Relaxed structures from a DFT study of La on Si's site in a stack of amorphous SiO2 between W(110) electrodes with 1.8 more O per nm²

They can include metastable forms and reference structures, such as a clean host or a free molecule. Learned potentials proposed many of the starting structures, and made any amorphous part.

A periodic cell (LaO88Si41W80), relaxed in r2SCAN:
210
Lattice="10.3903 0 0 -0.9665 10.9352 0 -0.2517 0.1854 28.5245" pbc="T T T"
W 4.745 1.17 0.048
W 7.142 3.345 0.013
W 1.367 10.139 0.01
W 9.167 10.709 0.041
W 9.83 2.581 0.057
W 1.877 4.62 0.079
W 6.996 6.055 0.091
W 1.538 7.447 0.074
W 9.424 7.975 0.095
W 4.089 9.477 0.065
W 3.529 0.237 2.201
W 0.9 0.88 2.226
W 8.622 1.587 2.182
W 5.976 2.297 2.221
W 3.324 2.955 2.218
W 0.648 3.61 2.215
W 8.401 4.306 2.21
W 5.715 5.004 2.201
W 3.08 5.701 2.209
W 0.426 6.346 2.232
W 8.157 7.025 2.202
W 5.485 7.748 2.221
W 2.84 8.444 2.221
W 0.182 9.099 2.249
W 7.9 9.775 2.192
W 5.251 10.493 2.259
W 2.108 1.914 4.441
W 4.512 3.985 4.449
W 9.593 5.344 4.44
W 6.951 6.012 4.447
W 4.284 6.718 4.441
W 7.434 0.552 4.463
W 4.769 1.247 4.473
W 9.835 2.597 4.473
W 7.189 3.286 4.452
W 1.865 4.654 4.452
W 1.632 7.393 4.458
W 9.368 8.079 4.459
W 6.712 8.748 4.451
W 4.023 9.459 4.465
W 1.382 10.129 4.468
W 9.11 10.814 4.474
W 0.652 3.634 6.647
W 5.48 7.71 6.645
W 3.555 0.196 6.714
W 0.882 0.902 6.73
W 6 2.237 6.707
W 3.317 2.938 6.691
W 8.388 4.288 6.718
W 5.748 4.978 6.687
W 3.045 5.706 6.712
W 0.416 6.376 6.689
W 8.152 7.053 6.666
W 2.836 8.411 6.712
W 0.191 9.084 6.726
W 7.933 9.774 6.679
W 5.27 10.438 6.702
W 8.647 1.593 6.764
W 2.034 1.977 8.84
W 4.502 3.92 8.782
W 1.867 4.697 8.845
W 9.674 5.349 8.763
W 7.41 0.419 8.911
W 4.869 1.167 8.908
W 6.907 5.978 8.876
W 4.262 6.685 8.87
W 9.365 8.06 8.92
W 6.692 8.607 8.861
W 4.1 9.344 8.895
W 1.475 10.156 8.886
W 9.856 2.704 9.023
W 9.123 10.761 9
W 7.145 3.309 9.085
W 1.599 7.507 9.202
O 3.154 0.752 10.113
O 3.457 5.159 10.091
O 5.333 2.69 10.262
O 8.424 2.654 10.63
O 6.771 4.831 10.588
O 1.012 2.479 10.753
Si 6.157 9.881 10.931
O 10.147 0.175 10.987
Si 7.632 7.815 11.118
O 1.483 7.567 11.156
O 9.335 7.767 11.22
O 4.601 9.709 11.573
La 3.467 2.689 11.741
Si 0.343 1.408 11.801
Si 7.324 5.639 11.923
O 7.084 9.061 12.088
Si 8.506 3.107 12.207
Si 0.268 7.811 12.187
O 8.64 4.717 12.342
O 1.552 1.005 12.83
O 9.758 2.267 12.775
O 0.115 9.283 12.852
O 2.439 10.291 12.873
Si 4.021 10.234 12.972
O 7.206 2.664 13.05
O 6.248 5.513 13.102
O 5.418 0.858 13.178
O 3.912 4.236 13.196
O 0.357 6.79 13.478
Si 0.972 10.483 13.457
Si 4.847 5.334 13.872
O 4.156 6.784 13.965
Si 6.587 1.572 14.053
O 4.408 9.362 14.259
O 7.666 0.475 14.559
Si 3.77 8.019 14.896
O 2.154 8.072 14.908
Si 0.804 7.176 15.008
O 0.793 10.553 15.056
O 5.849 2.304 15.282
O 5.195 4.92 15.396
O -0.31 8.16 15.639
Si 8.401 0.289 16.003
O 8.756 10.325 15.982
Si 5.861 3.683 16.144
O 1.049 5.968 16.055
Si -0.156 9.708 16.084
O 7.428 4.033 16.399
O 4.31 7.974 16.398
O 8.816 1.759 16.471
O -0.281 3.91 16.776
O 6.402 10.545 17.027
Si 8.677 3.236 17.056
Si 0.903 4.893 17.262
O 4.966 3.431 17.463
O 2.357 4.197 17.459
O 0.528 9.758 17.546
O 5.058 0.396 18.046
Si 4.133 7.925 17.991
Si 3.58 3.55 18.306
Si 5.486 10.543 18.333
O 4.701 6.48 18.409
O 2.568 8.191 18.385
O 8.311 3.123 18.611
O 0.427 5.447 18.719
O 5.093 9.019 18.706
O 3.132 2.065 18.752
Si 1.39 9.244 18.819
Si 4.022 0.815 19.237
O 2.075 10.514 19.547
O 7.202 0.324 19.583
O 3.996 4.374 19.647
O 6.607 4.991 19.599
Si 5.093 5.571 19.684
Si 7.738 3.869 19.917
O 0.368 8.592 19.885
Si 0.167 5.051 20.28
O 4.936 1.193 20.525
O 9.04 4.556 20.573
O 1.273 3.95 20.75
Si 6.534 1.196 20.792
O 7.089 2.716 20.84
O 4.918 6.48 20.986
O 0.352 6.34 21.206
Si 0.246 7.93 21.36
O 4.118 8.798 22.043
O 9.229 8.322 22.052
O 6.882 0.506 22.206
Si 1.929 3.667 22.211
Si 5.077 7.493 22.22
O 2.858 2.34 22.311
O 1.495 8.343 22.278
O 6.641 7.844 22.368
O 2.396 10.752 22.572
O 2.85 4.908 22.665
O 9.271 1.472 22.83
Si 2.739 9.205 22.811
Si 7.982 8.407 23.075
O 0.676 3.441 23.229
Si 8.071 0.471 23.289
Si 2.827 1.105 23.373
O 4.534 6.739 23.532
O 7.702 9.934 23.474
O 1.258 0.951 23.818
Si 0.068 2.053 23.789
Si 3.745 5.393 23.912
O 4.875 4.311 24.335
O 8.327 7.603 24.44
O 2.908 8.901 24.385
O 7.528 0.975 24.741
O 3.743 1.263 24.704
O 7.348 3.576 24.921
O 2.767 5.674 25.146
O 9.717 2.353 25.208
Si 6.071 4.438 25.41
Si 8.123 2.283 25.483
O 6.561 5.983 25.528
Si 7.924 6.826 25.791
Si 2.526 8.842 25.933
Si 3.368 1.008 26.302
O 1.545 7.573 26.307
O 1.789 10.272 26.308
O 1.915 1.828 26.433
O 9.111 5.883 26.355
Si 2.171 5.962 26.624
O 5.577 3.883 26.848
O 3.873 8.546 26.824
O 7.931 2.264 27.122
O 7.566 7.832 27.071
O 7.3 10.533 27.358
W 9.409 5.464 28.248
W 1.794 2.124 28.309
W 7.098 0.771 28.507
W 4.27 4.275 28.489
W 4.088 6.937 28.514
W 6.468 9.029 28.5

A periodic cell (LaO88Si41W80), relaxed in r2SCAN:
210
Lattice="10.3903 0 0 -0.9665 10.9352 0 -0.2517 0.1854 28.5245" pbc="T T T"
W 4.776 1.207 0.04
W 7.174 3.382 0.019
W 1.403 10.169 0.009
W 9.203 10.743 0.04
W 9.861 2.613 0.057
W 1.905 4.652 0.089
W 7.026 6.088 0.096
W 1.577 7.483 0.074
W 9.459 8.005 0.095
W 4.114 9.516 0.07
W 3.565 0.284 2.206
W 0.936 0.92 2.225
W 8.657 1.626 2.182
W 6.008 2.34 2.222
W 3.364 2.996 2.221
W 0.687 3.644 2.219
W 8.438 4.345 2.212
W 5.748 5.049 2.208
W 3.116 5.741 2.216
W 0.461 6.384 2.237
W 8.193 7.068 2.197
W 5.519 7.791 2.225
W 2.875 8.485 2.224
W 0.217 9.137 2.246
W 7.933 9.817 2.194
W 5.285 10.536 2.257
W 7.224 3.33 4.449
W 9.636 5.392 4.426
W 4.311 6.769 4.445
W 6.739 8.795 4.449
W 7.46 0.604 4.47
W 4.8 1.293 4.476
W 2.152 1.962 4.458
W 9.878 2.641 4.473
W 4.55 4.024 4.467
W 1.909 4.697 4.454
W 6.982 6.052 4.452
W 1.671 7.435 4.464
W 9.396 8.126 4.456
W 4.055 9.512 4.471
W 1.417 10.175 4.469
W 9.149 10.856 4.46
W 5.499 7.779 6.641
W 3.588 0.254 6.732
W 0.928 0.942 6.724
W 8.695 1.613 6.735
W 3.369 2.992 6.729
W 0.707 3.677 6.653
W 8.442 4.34 6.693
W 5.765 5.052 6.68
W 3.092 5.742 6.73
W 0.46 6.402 6.689
W 8.185 7.107 6.661
W 2.855 8.458 6.71
W 0.222 9.117 6.708
W 7.951 9.844 6.681
W 5.288 10.507 6.717
W 6.023 2.295 6.75
W 7.295 3.374 8.81
W 9.707 5.377 8.777
W 6.941 6.082 8.822
W 6.689 8.712 8.824
W 2.056 2 8.853
W 1.952 4.73 8.873
W 4.24 6.784 8.864
W 9.364 8.083 8.873
W 4.104 9.42 8.907
W 1.468 10.164 8.886
W 9.161 10.75 8.945
W 7.402 0.539 9.041
W 4.874 1.258 8.992
W 9.945 2.735 8.972
W 4.589 3.968 9.004
W 1.593 7.535 9.229
O 3.083 0.702 10.127
O 3.501 5.309 10.123
O 6.379 4.609 10.29
O 8.246 2.388 10.431
O 4.818 2.612 10.516
O 0.95 2.38 10.804
O 10.026 0.079 10.945
Si 7.535 7.7 10.997
Si 6.076 9.824 10.956
O 1.389 7.518 11.182
O 9.203 7.57 11.271
Si 6.995 5.461 11.612
O 4.492 9.7 11.571
Si 0.177 1.314 11.776
Si 8.251 2.915 12.006
O 8.291 4.531 12.044
La 3.255 2.363 12.065
O 6.933 8.856 12.054
Si 0.146 7.671 12.199
O 9.528 2.192 12.658
O 5.863 5.386 12.733
O 2.275 10.309 12.831
O 1.262 0.868 12.923
O 6.991 2.473 12.9
O -0.019 9.138 12.879
Si 3.861 10.144 12.975
O 5.237 0.745 13.325
O 3.678 4.037 13.418
O 0.254 6.648 13.488
Si 0.805 10.356 13.473
Si 4.688 5.197 13.819
O 3.98 6.63 13.99
Si 6.499 1.466 14.051
O 4.241 9.213 14.21
O 7.607 0.386 14.531
Si 3.634 7.886 14.899
O 2.023 7.972 14.923
Si 0.687 7.056 15.013
O 0.726 10.41 15.076
O 5.386 4.907 15.25
O 5.891 2.27 15.299
O -0.428 8.037 15.653
Si 8.348 0.212 15.978
O 8.686 10.227 15.965
Si 5.92 3.679 16.107
O 0.952 5.858 16.057
Si -0.242 9.58 16.099
O 8.782 1.679 16.436
O 7.484 3.995 16.416
O 4.217 7.887 16.387
O -0.236 3.75 16.859
O 6.352 10.489 17.014
Si 8.687 3.135 17.077
Si 0.884 4.823 17.299
O 4.964 3.485 17.393
O 2.374 4.215 17.485
O 0.443 9.638 17.557
O 5.038 0.365 18.031
Si 4.089 7.867 17.987
Si 3.609 3.547 18.29
Si 5.451 10.495 18.329
O 4.691 6.438 18.41
O 2.531 8.136 18.402
O 8.28 3.007 18.621
O 3.154 2.057 18.711
O 0.392 5.415 18.733
O 5.047 8.971 18.683
Si 1.35 9.19 18.824
Si 3.997 0.784 19.215
O 2.021 10.5 19.49
O 7.167 0.262 19.589
O 6.636 4.957 19.574
O 4.044 4.324 19.653
Si 5.123 5.538 19.682
Si 7.727 3.798 19.911
O 0.362 8.556 19.926
Si 0.147 5.01 20.296
O 4.901 1.124 20.52
O 9.04 4.457 20.574
O 1.291 3.941 20.746
Si 6.499 1.143 20.794
O 7.033 2.671 20.833
O 4.963 6.452 20.982
O 0.288 6.3 21.23
Si 0.232 7.893 21.396
O 4.1 8.765 22.017
O 9.225 8.329 22.076
O 6.865 0.48 22.216
Si 1.943 3.646 22.207
Si 5.083 7.479 22.211
O 2.856 2.308 22.293
O 1.493 8.276 22.315
O 6.637 7.861 22.377
O 2.36 10.71 22.557
O 2.872 4.878 22.667
O 9.258 1.473 22.826
Si 2.733 9.17 22.811
Si 7.976 8.419 23.093
O 0.683 3.426 23.217
Si 8.058 0.477 23.3
Si 2.819 1.075 23.36
O 4.541 6.727 23.522
O 7.696 9.944 23.5
O 1.251 0.934 23.811
Si 0.067 2.043 23.781
Si 3.757 5.381 23.915
O 4.895 4.313 24.349
O 2.944 8.907 24.387
O 8.33 7.612 24.45
O 7.52 1.001 24.746
O 3.749 1.247 24.677
O 7.374 3.603 24.927
O 2.774 5.673 25.141
O 9.73 2.35 25.203
Si 6.091 4.454 25.422
Si 8.137 2.302 25.487
O 6.572 6.001 25.547
Si 7.939 6.841 25.806
Si 2.568 8.862 25.939
Si 3.395 1.024 26.288
O 1.593 7.592 26.316
O 1.819 10.289 26.304
O 1.95 1.856 26.427
O 9.132 5.904 26.363
Si 2.226 5.984 26.635
O 3.923 8.586 26.822
O 5.6 3.891 26.859
O 7.963 2.298 27.127
O 7.591 7.86 27.078
O 7.334 10.568 27.361
W 1.827 2.154 28.305
W 9.441 5.496 28.259
W 7.129 0.803 28.512
W 4.295 4.315 28.493
W 4.118 6.973 28.512
W 6.498 9.064 28.503

A periodic cell (LaO88Si41W80), relaxed in r2SCAN:
210
Lattice="10.3903 0 0 -0.9665 10.9352 0 -0.2517 0.1854 28.5245" pbc="T T T"
W 7.354 0.62 0
W 7.146 3.387 0.032
W 4.343 6.789 -0.002
W 1.377 10.173 0.017
W 4.751 1.209 0.052
W 9.841 2.618 0.069
W 1.88 4.657 0.08
W 6.995 6.092 0.1
W 1.548 7.487 0.078
W 9.429 8.009 0.098
W 4.086 9.519 0.079
W 9.177 10.745 0.051
W 3.536 0.286 2.216
W 0.907 0.922 2.235
W 8.628 1.629 2.192
W 5.979 2.341 2.233
W 3.334 2.998 2.228
W 0.659 3.648 2.223
W 8.408 4.349 2.22
W 5.719 5.051 2.216
W 3.085 5.744 2.218
W 0.432 6.386 2.24
W 8.163 7.07 2.204
W 5.49 7.793 2.232
W 2.845 8.488 2.231
W 7.903 9.818 2.204
W 0.189 9.139 2.253
W 5.255 10.538 2.268
W 9.603 5.392 4.431
W 7.427 0.606 4.481
W 4.769 1.293 4.489
W 2.122 1.961 4.469
W 9.844 2.641 4.481
W 7.191 3.329 4.461
W 4.519 4.024 4.471
W 1.875 4.697 4.459
W 6.95 6.054 4.46
W 4.28 6.77 4.452
W 1.638 7.437 4.47
W 9.366 8.127 4.463
W 6.707 8.797 4.458
W 4.023 9.513 4.484
W 1.387 10.176 4.482
W 9.117 10.857 4.469
W 0.888 0.94 6.731
W 8.655 1.616 6.746
W 3.337 2.99 6.734
W 0.666 3.679 6.655
W 8.402 4.338 6.707
W 5.741 5.053 6.687
W 3.068 5.744 6.72
W 0.421 6.406 6.687
W 8.156 7.102 6.666
W 5.464 7.779 6.654
W 2.823 8.458 6.723
W 0.192 9.119 6.721
W 7.919 9.843 6.686
W 5.249 10.511 6.737
W 3.561 0.252 6.758
W 5.985 2.298 6.764
W 2 1.989 8.845
W 1.909 4.77 8.833
W 9.676 5.38 8.791
W 6.916 6.075 8.849
W 6.67 8.695 8.804
W 7.249 3.367 8.857
W 4.188 6.783 8.874
W 9.337 8.088 8.884
W 1.439 10.18 8.902
W 7.369 0.564 9.026
W 9.885 2.748 8.994
W 4.571 3.974 9
W 4.082 9.413 8.963
W 9.118 10.747 8.962
W 4.808 1.3 9.059
W 1.563 7.532 9.247
O 3.025 0.725 10.12
O 3.458 5.258 10.184
O 6.327 4.614 10.332
O 8.211 2.397 10.498
O 4.642 2.646 10.57
O 0.831 2.373 10.726
Si 6.086 9.845 10.908
Si 7.51 7.68 11.005
O 9.073 10.981 10.972
O 1.361 7.595 11.181
O 9.182 7.637 11.264
O 4.444 9.618 11.357
Si 6.913 5.455 11.676
Si 0.219 1.278 11.787
La 2.859 3.301 11.784
O 6.894 8.864 12.023
Si 8.22 2.823 12.11
O 8.09 4.439 12.223
Si 0.119 7.767 12.203
O 9.602 2.195 12.676
O 5.675 5.605 12.693
O 1.436 0.921 12.827
O 2.344 10.064 12.83
O -0.045 9.228 12.897
Si 3.919 9.882 12.867
O 7.083 2.2 13.052
O 3.194 4.877 13.287
O 5.46 0.342 13.394
Si 0.911 10.398 13.429
O 0.231 6.706 13.452
Si 4.624 5.238 13.876
O 4.417 8.74 13.873
Si 6.657 1.085 14.139
O 7.859 0.096 14.602
O 5.234 3.941 14.608
O 2.257 7.707 14.801
O 4.583 6.404 14.992
Si 0.809 7.015 14.95
O 0.874 10.46 15.042
Si 3.842 7.823 15.058
O 6.071 1.727 15.506
O -0.166 8.079 15.674
Si 5.886 3.287 15.903
O 0.945 5.769 15.946
Si 8.536 0.144 16.084
Si -0.005 9.616 16.129
O 7.389 3.87 16.165
O 8.906 10.217 16.163
O 8.901 1.675 16.387
O 4.141 8.468 16.503
O -0.387 3.863 16.926
Si 8.587 3.125 16.98
O 4.909 3.458 17.171
Si 0.869 4.812 17.235
O 6.562 10.504 17.194
O 2.308 4.079 17.334
O 0.731 9.691 17.557
O 5.18 0.422 18.115
Si 3.602 3.536 18.131
Si 4.176 8.059 18.067
O 4.811 6.583 18.23
O 8.025 2.992 18.482
Si 5.596 10.57 18.459
O 2.651 8.157 18.634
O 3.218 2.07 18.679
O 0.568 5.501 18.677
O 5.165 9.062 18.864
Si 1.475 9.252 18.92
Si 4.093 0.851 19.253
O 4.036 4.441 19.409
O 6.63 5.039 19.511
Si 5.123 5.639 19.514
O 2.142 10.562 19.589
O 7.261 0.364 19.728
Si 7.701 3.854 19.806
O 0.387 8.669 19.957
Si 0.203 5.064 20.202
O 9.093 4.477 20.315
O 4.949 1.281 20.56
O 1.301 3.981 20.731
O 4.882 6.528 20.83
Si 6.538 1.279 20.869
O 7.095 2.801 20.87
O 0.249 6.343 21.163
Si 0.231 7.93 21.392
O 4.101 8.789 22.017
Si 5.07 7.481 22.114
O 9.229 8.356 22.093
Si 1.917 3.654 22.198
O 6.81 0.621 22.312
O 2.828 2.313 22.294
O 6.64 7.828 22.27
O 1.498 8.262 22.328
O 2.346 10.712 22.581
O 2.841 4.879 22.682
Si 2.734 9.171 22.818
O 9.254 1.449 22.868
Si 7.934 8.406 23.055
O 0.647 3.43 23.194
Si 8.032 0.485 23.347
Si 2.81 1.087 23.369
O 4.576 6.689 23.421
O 7.597 9.919 23.469
O 1.247 0.953 23.841
Si 0.058 2.053 23.799
Si 3.762 5.392 23.896
O 4.872 4.305 24.355
O 8.254 7.598 24.425
O 2.953 8.894 24.393
O 3.742 1.264 24.687
O 7.548 0.983 24.819
O 7.349 3.595 24.944
O 2.822 5.753 25.141
O 9.728 2.392 25.221
Si 6.061 4.443 25.435
Si 8.139 2.315 25.516
O 6.532 5.993 25.574
Si 7.896 6.848 25.801
Si 2.555 8.862 25.939
Si 3.382 1.027 26.294
O 1.565 7.603 26.322
O 1.811 10.291 26.304
O 1.935 1.855 26.436
O 9.097 5.92 26.363
Si 2.204 5.994 26.623
O 3.899 8.578 26.838
O 5.568 3.88 26.87
O 7.558 7.87 27.075
O 7.953 2.313 27.154
O 7.308 10.574 27.374
W 1.803 2.155 28.312
W 9.41 5.505 28.259
W 4.267 4.316 28.503
W 6.471 9.067 28.511

A periodic cell (LaO88Si41W80), relaxed in r2SCAN:
210
Lattice="10.3903 0 0 -0.9665 10.9352 0 -0.2517 0.1854 28.5245" pbc="T T T"
W 4.687 1.181 0.037
W 9.769 2.586 0.038
W 1.486 7.458 0.05
W 9.108 10.712 0.021
W 1.818 4.624 0.061
W 6.941 6.067 0.066
W 9.37 7.981 0.072
W 4.029 9.49 0.051
W 3.465 0.244 2.183
W 0.838 0.886 2.204
W 8.562 1.594 2.158
W 5.911 2.308 2.195
W 3.257 2.963 2.201
W 0.587 3.62 2.196
W 8.339 4.315 2.186
W 5.65 5.01 2.177
W 3.015 5.705 2.19
W 0.363 6.349 2.209
W 8.097 7.029 2.18
W 5.42 7.754 2.197
W 2.773 8.445 2.201
W 0.121 9.105 2.228
W 7.841 9.78 2.163
W 5.186 10.499 2.234
W 7.365 0.557 4.424
W 2.038 1.924 4.427
W 9.769 2.606 4.448
W 7.117 3.296 4.419
W 4.439 3.991 4.429
W 1.794 4.656 4.443
W 9.533 5.346 4.426
W 6.879 6.021 4.418
W 4.216 6.716 4.423
W 1.563 7.395 4.44
W 9.305 8.081 4.435
W 6.644 8.756 4.418
W 3.957 9.466 4.441
W 1.315 10.134 4.448
W 4.696 1.258 4.451
W 9.049 10.825 4.454
W 8.092 7.068 6.634
W 5.422 7.727 6.611
W 7.868 9.787 6.643
W 3.477 0.204 6.697
W 0.819 0.895 6.726
W 8.557 1.623 6.707
W 5.916 2.25 6.666
W 3.22 2.938 6.699
W 0.582 3.62 6.673
W 8.307 4.308 6.672
W 5.674 4.976 6.667
W 2.969 5.705 6.696
W 0.35 6.367 6.694
W 2.772 8.412 6.679
W 0.133 9.078 6.703
W 5.197 10.45 6.664
W 9.563 5.336 8.738
W 7.349 0.448 8.849
W 4.42 3.93 8.761
W 6.85 6.008 8.818
W 4.197 6.705 8.818
W 6.649 8.642 8.836
W 4.798 1.191 8.872
W 9.675 2.615 8.919
W 1.754 4.645 8.927
W 9.304 8.082 8.904
W 4.038 9.36 8.863
W 1.451 10.098 8.864
W 9.045 10.771 8.866
W 2.032 2.042 8.971
W 7.072 3.324 9.078
W 1.535 7.489 9.139
O 3.417 5.248 10.018
O 3.105 0.706 10.138
O 5.308 2.727 10.248
O 0.214 1.275 10.384
O 6.671 4.92 10.538
O 8.36 2.853 10.658
Si 6.054 9.971 10.867
O 1.93 2.989 11.078
O 1.439 7.438 11.098
Si 7.566 7.933 11.111
O 9.269 7.833 11.263
O 4.473 9.765 11.528
Si 0.764 2.062 11.718
Si 7.074 5.792 11.883
La 3.979 2.217 12.076
Si 0.268 7.803 12.129
O 7.007 9.207 12.057
Si 8.543 3.308 12.2
O 8.31 4.881 12.499
O -0.342 2.847 12.584
O 0.364 9.332 12.678
O 1.506 1.06 12.77
O 5.765 5.818 12.819
O 7.472 2.517 13.122
Si 4.109 10.1 13.055
O 2.585 10.655 13.186
O 5.85 0.565 13.369
O 0.306 6.821 13.449
Si 0.979 10.579 13.44
O 4.029 3.894 13.472
Si 4.821 5.184 13.96
O 4.415 8.932 14.087
Si 6.965 1.42 14.172
O 3.858 6.36 14.503
O 8.139 0.45 14.698
O 2.07 8.101 14.922
Si 0.741 7.158 14.984
Si 3.662 7.851 15.025
O 0.605 10.585 15.003
O 5.788 4.816 15.196
O 6.174 2.15 15.375
O -0.37 8.143 15.612
O 0.982 5.955 16.034
Si 6.126 3.588 16.142
Si -0.086 9.641 16.143
Si 8.56 0.209 16.249
O 4.179 8.141 16.512
O 8.843 10.192 16.452
O 7.634 3.908 16.617
O -0.082 3.758 16.817
O 8.948 1.619 16.867
O 6.343 10.496 17.01
Si 8.892 3.151 17.273
O 5.019 3.47 17.31
Si 0.966 4.897 17.267
O 2.478 4.341 17.446
O 0.835 9.639 17.461
O 5.058 0.392 18.045
Si 4.184 7.962 18.111
Si 3.685 3.601 18.229
O 4.845 6.522 18.384
Si 5.494 10.571 18.36
O 3.188 2.128 18.669
O 0.418 5.442 18.705
O 2.664 8.146 18.67
O 8.635 3.217 18.845
O 5.146 9.06 18.816
Si 1.483 9.256 18.89
Si 4.042 0.879 19.225
O 7.232 0.448 19.537
O 4.145 4.375 19.581
O 6.728 5.041 19.596
O 2.088 10.593 19.573
Si 5.205 5.598 19.664
O 0.347 8.703 19.894
Si 7.862 3.966 20.039
Si 0.221 5.118 20.297
O 4.972 1.301 20.489
O 1.293 3.974 20.737
O 9.087 4.745 20.749
Si 6.568 1.286 20.778
O 7.139 2.799 20.893
O 4.952 6.482 20.969
O 0.547 6.43 21.146
Si 0.251 7.99 21.352
O 9.189 8.24 22.007
O 4.067 8.788 22.001
O 6.905 0.53 22.16
Si 1.937 3.699 22.206
Si 5.055 7.509 22.201
O 2.879 2.384 22.308
O 1.415 8.491 22.327
O 6.605 7.901 22.361
O 2.841 4.953 22.647
O 2.473 10.822 22.579
O 9.283 1.512 22.798
Si 2.736 9.258 22.814
Si 7.969 8.416 23.05
Si 8.095 0.492 23.248
O 0.684 3.471 23.222
Si 2.844 1.151 23.373
O 7.758 9.965 23.407
O 4.528 6.761 23.518
O 1.266 0.978 23.786
Si 0.073 2.08 23.774
Si 3.739 5.415 23.9
O 4.862 4.318 24.295
O 8.292 7.631 24.43
O 2.926 8.933 24.379
O 7.539 0.973 24.701
O 3.727 1.317 24.722
O 7.324 3.574 24.892
O 2.771 5.684 25.141
O 9.705 2.371 25.186
Si 6.048 4.438 25.382
Si 8.109 2.287 25.456
O 6.536 5.985 25.49
Si 7.887 6.837 25.77
Si 2.502 8.855 25.919
Si 3.319 1.026 26.304
O 9.075 5.897 26.336
O 1.525 7.581 26.278
O 1.756 10.283 26.284
O 1.852 1.823 26.419
Si 2.18 5.98 26.623
O 5.536 3.894 26.817
O 3.847 8.559 26.814
O 7.89 2.267 27.091
O 7.511 7.836 27.051
O 7.24 10.539 27.335
W 9.353 5.469 28.229
W 1.735 2.133 28.295
W 7.041 0.781 28.483
W 6.835 3.537 28.51
W 4.213 4.287 28.458
W 4.035 6.947 28.49
W 6.41 9.036 28.479
W 1.058 10.328 28.513
